Relaxed surfaces of NaNbO3 (R3c)

Miller indices refer to the conventional cell with roughly a = 5.5 Å, c = 13.7 Å. A slab's termination, or an adsorbate's site, needn't be the most stable one. Unless it was free, the lattice is the bulk crystal's, which may come from another functional.

A (02-21) slab (10 Na, 10 Nb and 30 O atoms), relaxed in r2SCAN with the first 18 atoms held:
50
Lattice="5.4884 0 0 -2.7442 9.3127 0 0 0 26.2736" pbc="T T F"
Nb 0 8.714 11.229
O 1.55 7.285 11.443
O -0.381 2.569 11.791
Na 2.744 2.93 11.838
O -1.168 7.173 12.094
Nb 2.744 6.183 12.399
O 1.195 4.755 12.614
O 3.126 0.038 12.962
Na 0 0.4 13.009
O 3.912 4.642 13.265
Nb 0 3.653 13.57
O 1.55 2.224 13.785
O 2.363 6.821 14.133
Na 0 7.182 14.18
O 4.32 2.112 14.436
Nb 2.744 1.123 14.741
O -1.55 9.007 14.956
O 0.381 4.29 15.304
O 0.038 7.901 6.704
O -1.461 5.283 7.717
Nb -0.117 6.623 7.898
Na 2.741 0.642 7.966
O 1.536 5.829 8.332
O 0.525 0.914 8.49
O 3.871 2.814 9
Nb 2.781 4.373 8.981
O -0.497 7.545 9.469
Na 2.726 8.077 9.485
O 1.211 3.392 9.565
Nb -0.065 1.868 9.9
O 3.955 0.42 10.206
O 3.245 5.09 10.567
Na 0.04 5.378 10.823
O 1.238 0.494 10.947
Na 2.765 4.815 15.326
O 1.133 9 15.672
Nb 2.754 7.971 16.03
O -1.196 6.514 16.141
O 2.246 1.892 16.487
Na -0.06 2.162 16.457
O 1.65 6.389 16.795
Nb -0.002 5.551 17.264
O 4.081 3.994 17.481
O -2.39 8.638 17.667
Nb 2.629 2.95 18.034
Na -0.108 8.911 18.113
O 1.167 4.051 18.293
O -0.36 6.496 18.743
Na 2.805 6.639 18.871
O 2.974 1.728 19.259
